Relaxed structures: P63/mmc BN(0001) on R-3c AlF3(0001)

8 cells of BN(0001) on 2 of AlF3(0001), with [11-20] along [11-20]; the film is strained by −4.2% and −4.2% in the plane and −2.2% along its normal. The learned potential PET-MAD placed the film on the substrate, for up to three pairs of terminations. DFT then relaxed up to 6 Å on each side of the interface, with the rest of the substrate held and the rest of the film rigid, and the same atoms of each slab alone.

The interface (18 Al, 48 B, 54 F and 48 N atoms), relaxed in r2SCAN+rVV10:
168
Lattice="-2.3976 4.1527 0 -7.1927 -4.1527 0 0 0 51.84" pbc="T T F"
F -7.158 1.402 6.642
F -2.073 2.295 6.851
F -3.46 0.077 7.24
Al -2.571 1.254 8.027
Al -4.777 -2.737 8.252
F -6.731 -0.065 9.043
F -6.3 -2.504 9.055
F -3.912 1.683 9.138
F -3.857 -1.637 9.201
F -1.841 0.026 9.168
F -1.513 2.45 9.227
Al -7.271 -1.414 10.181
Al -2.357 -1.341 10.206
F -5.776 -1.108 11.192
F -3.347 -0.256 11.245
F -8.133 -0.234 11.227
F -5.297 1.395 11.222
F -7.67 -2.777 11.259
F -3.332 3.034 11.259
Al -9.582 -0.001 12.293
Al -4.805 0.003 12.27
F -6.236 -3.041 13.324
F -4.311 -1.384 13.324
F -6.236 0.273 13.324
F -1.441 0.272 13.324
F -3.839 1.112 13.324
F -1.913 2.768 13.324
Al -4.795 -2.768 14.364
Al -2.398 1.384 14.364
F -5.752 -1.657 15.404
F -7.677 0 15.404
F -2.882 0 15.404
F -5.752 1.657 15.404
F -0.957 1.657 15.404
F -3.354 2.496 15.404
Al -7.193 -1.384 16.444
Al -2.398 -1.384 16.444
F -6.708 -2.768 17.484
F -8.634 -1.112 17.484
F -3.839 -1.112 17.484
F -6.236 -0.272 17.484
F -1.441 -0.272 17.484
F -4.311 1.384 17.484
Al -4.795 0 18.524
Al 0 0 18.524
F -5.28 -1.384 19.564
F -8.149 0.272 19.564
F -3.354 0.272 19.564
F -5.752 1.112 19.564
F -0.956 1.112 19.564
F -2.882 2.768 19.564
Al -7.196 1.38 20.593
Al -2.396 1.389 20.618
F -6.261 -2.556 21.631
F -3.862 -1.631 21.593
F -6.7 -0.002 21.633
F -3.841 1.678 21.65
F -8.609 -1.669 21.691
F -1.923 0.008 21.677
Al -7.108 -1.383 22.691
Al -2.466 -1.397 22.683
F -5.639 -1.185 23.624
F -5.379 1.358 23.642
F -3.385 3.001 23.75
F -7.667 -2.729 23.826
F -8.097 -0.29 23.776
F -3.379 -0.346 23.769
Al -2.394 4.109 24.608
Al -4.832 0.134 24.814
F -3.776 1.052 25.722
F -6.158 -0.198 25.759
F -2.443 4.107 26.217
N -4.151 -1.249 28.258
N -5.356 0.824 28.373
B -5.369 -1.953 28.467
B -6.569 0.121 28.494
B -4.148 0.136 28.513
B -5.349 2.213 28.51
N -7.778 0.81 28.636
N -6.576 -1.269 28.652
N -2.982 0.805 28.94
N -4.18 2.888 28.922
B -7.743 -1.94 29.072
B -8.944 0.136 29.06
B -1.771 0.124 29.089
B -2.974 2.197 29.091
N -0.557 0.825 29.262
N -1.758 2.9 29.256
N -4.797 -0.282 31.69
N -5.996 1.794 31.689
B -4.818 -1.679 31.768
B -6.017 0.398 31.765
N -6.015 -2.37 32.032
N -7.215 -0.294 32.028
B -3.615 0.401 32.045
B -4.814 2.477 32.047
B -7.21 -1.675 32.246
B -8.409 0.401 32.245
N -2.426 -0.297 32.276
N -3.625 1.78 32.275
B -1.223 0.398 32.514
B -2.422 2.475 32.513
N -1.203 1.794 32.575
N -2.402 3.87 32.576
B -5.969 -2.348 35.592
N -7.168 -1.656 35.592
N -4.77 -1.656 35.592
B -7.168 -0.272 35.592
B -4.77 -0.272 35.592
B -2.373 -0.272 35.592
N -8.367 0.42 35.592
N -5.969 0.42 35.592
N -3.572 0.42 35.592
N -1.174 0.42 35.592
B -5.969 1.805 35.592
B -3.572 1.805 35.592
B -1.174 1.805 35.592
N -4.77 2.496 35.592
N -2.373 2.496 35.592
B -2.373 3.881 35.592
N -5.965 -2.347 38.757
B -7.164 -1.655 38.757
B -4.767 -1.655 38.757
N -7.164 -0.271 38.757
N -4.767 -0.271 38.757
N -2.369 -0.271 38.757
B -8.363 0.421 38.757
B -5.966 0.421 38.757
B -3.568 0.421 38.757
B -1.171 0.421 38.757
N -5.965 1.805 38.757
N -3.568 1.805 38.757
N -1.17 1.805 38.757
B -4.767 2.498 38.757
B -2.369 2.498 38.757
N -2.369 3.882 38.757
B -5.965 -2.361 41.99
N -7.163 -1.67 41.99
N -4.766 -1.67 41.99
B -7.163 -0.285 41.99
B -4.766 -0.285 41.99
B -2.368 -0.285 41.99
N -8.362 0.407 41.99
N -5.964 0.407 41.99
N -3.567 0.407 41.99
N -1.169 0.407 41.99
B -5.965 1.791 41.99
B -3.567 1.791 41.99
B -1.169 1.791 41.99
N -4.766 2.483 41.99
N -2.368 2.483 41.99
B -2.368 3.868 41.99
N -5.972 -2.347 45.251
B -7.172 -1.655 45.257
B -4.774 -1.655 45.257
N -7.171 -0.271 45.251
N -4.774 -0.271 45.251
N -2.376 -0.271 45.251
B -8.37 0.421 45.257
B -5.973 0.421 45.257
B -3.575 0.421 45.257
B -1.178 0.421 45.257
N -5.972 1.805 45.251
N -3.575 1.805 45.251
N -1.177 1.805 45.251
B -4.774 2.498 45.257
B -2.376 2.498 45.257
N -2.376 3.882 45.251

The slab of R-3c AlF3(0001) alone (18 Al and 54 F atoms), relaxed in r2SCAN+rVV10:
72
Lattice="-2.3976 4.1527 0 -7.1927 -4.1527 0 0 0 33.6" pbc="T T F"
F -7.158 1.402 7.004
F -2.073 2.295 7.213
F -3.46 0.077 7.601
Al -2.571 1.254 8.389
Al -4.777 -2.737 8.614
F -6.3 -2.504 9.417
F -6.731 -0.065 9.405
F -1.841 0.026 9.53
F -3.912 1.683 9.5
F -3.857 -1.637 9.563
F -1.513 2.45 9.589
Al -7.271 -1.414 10.542
Al -2.357 -1.341 10.568
F -7.67 -2.777 11.621
F -5.776 -1.108 11.554
F -3.347 -0.256 11.606
F -8.133 -0.234 11.589
F -5.297 1.395 11.584
F -3.332 3.034 11.621
Al -4.805 0.003 12.631
Al -9.582 -0.001 12.655
F -6.236 -3.041 13.685
F -4.311 -1.384 13.685
F -6.236 0.273 13.685
F -1.441 0.272 13.685
F -3.839 1.112 13.685
F -1.913 2.768 13.685
Al -4.795 -2.768 14.725
Al -2.398 1.384 14.725
F -5.752 -1.657 15.765
F -7.677 0 15.765
F -2.882 0 15.765
F -5.752 1.657 15.765
F -0.957 1.657 15.765
F -3.354 2.496 15.765
Al -7.193 -1.384 16.805
Al -2.398 -1.384 16.805
F -6.708 -2.768 17.845
F -8.634 -1.112 17.845
F -3.839 -1.112 17.845
F -6.236 -0.272 17.845
F -1.441 -0.272 17.845
F -4.311 1.384 17.845
Al -4.795 0 18.885
Al 0 0 18.885
F -5.28 -1.384 19.925
F -8.149 0.272 19.925
F -3.354 0.272 19.925
F -5.752 1.112 19.925
F -0.956 1.112 19.925
F -2.882 2.768 19.925
Al -4.801 -2.77 20.957
Al -2.389 1.387 20.983
F -6.253 -2.539 22.005
F -3.853 -1.644 21.973
F -6.712 0.002 21.987
F -1.918 -0.01 22.018
F -3.842 1.647 22.014
F -8.609 -1.671 22.069
Al -4.841 2.737 23.041
Al -7.098 -1.364 23.07
F -5.649 -1.099 23.994
F -3.317 -0.334 24.127
F -5.37 1.373 24.067
F -3.347 3.03 24.057
F -7.649 -2.717 24.193
F -8.073 -0.272 24.181
Al -2.396 4.117 24.981
Al -4.668 0.177 25.207
F -3.645 1.261 25.971
F -5.571 -0.548 26.375
F -2.421 4.137 26.587

The strained slab of P63/mmc BN(0001) alone (48 B and 48 N atoms), relaxed in r2SCAN+rVV10:
96
Lattice="-2.3976 4.1527 0 -7.1927 -4.1527 0 0 0 30.24" pbc="T T F"
N -4.272 -0.031 6.646
N -5.471 2.046 6.647
B -3.046 -0.707 6.655
B -4.245 1.369 6.655
N -1.831 -0.005 6.816
N -3.029 2.071 6.816
B -5.442 -0.706 7.062
B -6.64 1.371 7.062
B -1.846 1.37 7.077
B -3.045 3.446 7.077
N -5.434 -2.086 7.3
N -6.633 -0.009 7.301
B -6.646 -2.785 7.49
N -7.872 -2.109 7.51
B -7.845 -0.709 7.49
N -9.072 -0.033 7.51
B -3.6 0.36 10.149
B -4.799 2.436 10.149
N -4.819 -0.344 10.2
N -2.379 -0.32 10.194
N -6.017 1.732 10.2
N -3.578 1.756 10.194
B -4.815 -1.726 10.411
B -6.014 0.35 10.411
B -1.218 0.351 10.624
B -2.416 2.427 10.624
N -5.983 -2.401 10.81
N -7.182 -0.325 10.81
B -7.202 -1.721 10.879
B -8.401 0.356 10.879
N -1.229 1.729 10.857
N -2.428 3.805 10.857
B -6.022 -2.414 13.931
N -7.22 -1.723 13.931
N -4.823 -1.723 13.931
B -7.22 -0.338 13.931
B -4.823 -0.338 13.931
B -2.425 -0.338 13.931
N -8.419 0.353 13.931
N -6.022 0.353 13.931
N -3.624 0.353 13.931
N -1.226 0.354 13.931
B -6.022 1.738 13.931
B -3.624 1.738 13.931
B -1.226 1.738 13.931
N -4.823 2.43 13.931
N -2.425 2.43 13.931
B -2.425 3.815 13.931
N -6.018 -2.414 17.096
B -7.217 -1.722 17.096
B -4.819 -1.722 17.096
N -7.217 -0.337 17.096
N -4.819 -0.337 17.096
N -2.422 -0.337 17.096
B -8.416 0.355 17.096
B -6.018 0.355 17.096
B -3.621 0.355 17.096
B -1.223 0.355 17.096
N -6.018 1.739 17.096
N -3.62 1.739 17.096
N -1.223 1.739 17.096
B -4.819 2.431 17.096
B -2.422 2.431 17.096
N -2.422 3.815 17.096
B -6.017 -2.428 20.329
N -7.216 -1.736 20.33
N -4.818 -1.736 20.33
B -7.216 -0.352 20.329
B -4.818 -0.352 20.329
B -2.421 -0.352 20.329
N -8.415 0.34 20.33
N -6.017 0.34 20.33
N -3.619 0.34 20.33
N -1.222 0.34 20.33
B -6.017 1.725 20.329
B -3.62 1.725 20.329
B -1.222 1.725 20.329
N -4.818 2.416 20.33
N -2.421 2.416 20.33
B -2.421 3.801 20.329
N -6.025 -2.414 23.591
B -7.224 -1.722 23.597
B -4.827 -1.722 23.597
N -7.224 -0.337 23.591
N -4.826 -0.337 23.591
N -2.429 -0.337 23.591
B -8.423 0.355 23.597
B -6.025 0.355 23.597
B -3.628 0.355 23.597
B -1.23 0.355 23.597
N -6.025 1.739 23.591
N -3.627 1.739 23.591
N -1.23 1.739 23.591
B -4.827 2.431 23.597
B -2.429 2.431 23.597
N -2.429 3.815 23.591

The interface (18 Al, 48 B, 54 F and 48 N atoms), relaxed in r2SCAN+rVV10:
168
Lattice="-2.3976 4.1527 0 -7.1927 -4.1527 0 0 0 53.76" pbc="T T F"
F -2.371 1.571 6.837
Al -2.343 1.439 8.462
F -6.399 -2.195 9.114
F -3.754 -1.42 9.184
F -1.697 0.048 9.222
F -3.857 1.643 9.23
F -8.692 -1.428 9.263
Al -2.476 -1.363 10.26
Al -7.207 -1.459 10.364
F -5.763 -1.04 11.297
F -8.123 -0.228 11.294
F -5.307 1.412 11.334
F -3.36 3.021 11.309
F -7.749 -2.789 11.371
F -3.304 -0.188 11.375
Al -4.786 0.036 12.366
Al -2.408 4.12 12.375
F -6.241 -3.057 13.403
F -4.329 -1.379 13.4
F -1.441 0.239 13.438
F -6.237 0.275 13.418
F -3.849 1.143 13.435
F -1.882 2.746 13.393
Al -4.795 -2.768 14.462
Al -2.398 1.384 14.462
F -5.752 -1.657 15.502
F -7.677 0 15.502
F -2.882 0 15.502
F -5.752 1.657 15.502
F -0.957 1.657 15.502
F -3.354 2.496 15.502
Al -7.193 -1.384 16.542
Al -2.398 -1.384 16.542
F -6.708 -2.768 17.582
F -8.634 -1.112 17.582
F -3.839 -1.112 17.582
F -6.236 -0.272 17.582
F -1.441 -0.272 17.582
F -4.311 1.384 17.582
Al -4.795 0 18.622
Al 0 0 18.622
F -5.28 -1.384 19.662
F -8.149 0.272 19.662
F -3.354 0.272 19.662
F -5.752 1.112 19.662
F -0.956 1.112 19.662
F -2.882 2.768 19.662
Al -4.795 -2.768 20.702
Al -2.398 1.384 20.702
F -6.712 0.002 21.74
F -1.889 -0.018 21.715
F -1.458 2.525 21.717
F -6.229 -2.475 21.757
F -3.825 -1.659 21.755
F -3.839 1.618 21.757
Al -7.225 -1.372 22.79
Al -4.761 2.759 22.779
F -7.781 -2.775 23.757
F -8.158 -0.226 23.811
F -3.307 -0.223 23.775
F -3.322 3.029 23.821
F -5.812 -1.06 23.869
F -5.322 1.387 23.865
Al -4.715 -0.022 24.802
Al -7.175 -4.071 24.878
F -1.599 0.099 25.868
F -3.989 1.286 25.892
F -1.881 2.791 25.91
F -6.529 -2.973 25.955
F -4.465 -1.085 26.041
Al -2.441 1.362 26.65
F -2.43 1.358 28.264
N -4.216 -1.823 30.142
B -5.444 -1.147 30.103
N -5.409 0.253 30.137
B -6.638 0.928 30.1
N -6.667 -1.853 30.198
N -7.863 0.223 30.19
B -6.65 -3.229 30.455
B -7.848 -1.151 30.477
B -3.052 -1.153 30.596
B -4.247 0.921 30.598
N -4.252 2.306 30.814
N -3.065 0.22 30.876
N -0.616 0.256 30.912
B -1.843 0.932 30.971
N -1.802 2.336 30.975
B -3.033 3.009 30.955
B -4.853 -2.137 33.561
N -6.077 -1.46 33.571
B -6.05 -0.062 33.562
N -7.272 0.617 33.569
N -3.638 -1.437 33.68
N -4.837 0.641 33.68
B -3.643 -0.055 33.892
B -4.84 2.023 33.892
B -7.238 -2.131 34.005
B -8.434 -0.054 34.004
N -7.223 -3.508 34.245
N -8.42 -1.429 34.255
B -1.25 -0.056 34.321
N -2.471 0.622 34.28
B -2.446 2.019 34.323
N -3.666 2.699 34.276
B -7.282 -3.541 37.348
N -7.281 -2.157 37.349
N -4.883 -2.157 37.349
B -8.48 -1.465 37.348
B -6.083 -1.465 37.348
B -3.685 -1.465 37.348
N -8.48 -0.081 37.349
N -6.082 -0.081 37.349
N -3.685 -0.081 37.349
N -1.287 -0.081 37.349
B -7.282 0.611 37.348
B -4.884 0.611 37.348
B -2.486 0.611 37.348
N -4.883 1.995 37.349
N -2.486 1.995 37.349
B -3.685 2.688 37.348
N -7.284 -3.544 40.513
B -7.284 -2.16 40.513
B -4.886 -2.16 40.513
N -8.483 -1.468 40.513
N -6.085 -1.468 40.513
N -3.688 -1.468 40.513
B -8.483 -0.083 40.513
B -6.085 -0.083 40.513
B -3.688 -0.083 40.513
B -1.29 -0.083 40.513
N -7.284 0.609 40.513
N -4.886 0.609 40.513
N -2.489 0.609 40.513
B -4.886 1.993 40.513
B -2.489 1.993 40.513
N -3.688 2.685 40.513
B -7.272 -3.552 43.747
N -7.272 -2.168 43.747
N -4.874 -2.168 43.747
B -8.471 -1.476 43.747
B -6.073 -1.476 43.747
B -3.676 -1.476 43.747
N -8.47 -0.092 43.747
N -6.073 -0.092 43.747
N -3.675 -0.092 43.747
N -1.278 -0.092 43.747
B -7.272 0.601 43.747
B -4.875 0.601 43.747
B -2.477 0.601 43.747
N -4.874 1.985 43.747
N -2.477 1.985 43.747
B -3.676 2.677 43.747
N -7.28 -3.538 47.008
B -7.28 -2.153 47.014
B -4.883 -2.153 47.014
N -8.479 -1.462 47.008
N -6.082 -1.462 47.008
N -3.684 -1.462 47.008
B -8.479 -0.077 47.014
B -6.082 -0.077 47.014
B -3.684 -0.077 47.014
B -1.286 -0.077 47.014
N -7.281 0.615 47.008
N -4.883 0.615 47.008
N -2.485 0.615 47.008
B -4.883 1.999 47.014
B -2.485 1.999 47.014
N -3.684 2.691 47.008

The slab of R-3c AlF3(0001) alone (18 Al and 54 F atoms), relaxed in r2SCAN+rVV10:
72
Lattice="-2.3976 4.1527 0 -7.1927 -4.1527 0 0 0 34.56" pbc="T T F"
F -2.371 1.571 6.537
Al -2.343 1.439 8.162
F -6.399 -2.195 8.814
F -3.754 -1.42 8.885
F -1.697 0.048 8.922
F -3.857 1.643 8.93
F -8.692 -1.428 8.963
Al -2.476 -1.363 9.96
Al -7.207 -1.459 10.064
F -5.763 -1.04 10.997
F -8.123 -0.228 10.994
F -5.307 1.412 11.035
F -3.36 3.021 11.009
F -7.749 -2.789 11.071
F -3.304 -0.188 11.075
Al -4.786 0.036 12.067
Al -2.408 4.12 12.075
F -6.241 -3.057 13.103
F -4.329 -1.379 13.1
F -1.441 0.239 13.138
F -6.237 0.275 13.119
F -3.849 1.143 13.135
F -1.882 2.746 13.093
Al -4.795 -2.768 14.162
Al -2.398 1.384 14.162
F -5.752 -1.657 15.202
F -7.677 0 15.202
F -2.882 0 15.202
F -5.752 1.657 15.202
F -0.957 1.657 15.202
F -3.354 2.496 15.202
Al -7.193 -1.384 16.242
Al -2.398 -1.384 16.242
F -6.708 -2.768 17.282
F -8.634 -1.112 17.282
F -3.839 -1.112 17.282
F -6.236 -0.272 17.282
F -1.441 -0.272 17.282
F -4.311 1.384 17.282
Al -4.795 0 18.322
Al 0 0 18.322
F -5.28 -1.384 19.362
F -8.149 0.272 19.362
F -3.354 0.272 19.362
F -5.752 1.112 19.362
F -0.956 1.112 19.362
F -2.882 2.768 19.362
Al -4.795 -2.768 20.402
Al -2.398 1.384 20.402
F -6.716 0.003 21.445
F -1.889 -0.018 21.421
F -1.458 2.519 21.423
F -6.231 -2.473 21.457
F -3.822 -1.662 21.455
F -3.837 1.621 21.461
Al -7.227 -1.375 22.496
Al -4.762 2.759 22.484
F -7.776 -2.779 23.465
F -8.164 -0.246 23.532
F -3.304 -0.221 23.48
F -3.331 3.026 23.536
F -5.808 -1.061 23.563
F -5.325 1.385 23.567
Al -4.715 -0.023 24.5
Al -7.185 -4.079 24.593
F -1.611 0.113 25.582
F -4.005 1.285 25.599
F -6.518 -2.98 25.655
F -4.464 -1.096 25.733
F -1.911 2.785 25.651
Al -2.471 1.351 26.392
F -2.489 1.296 28.008
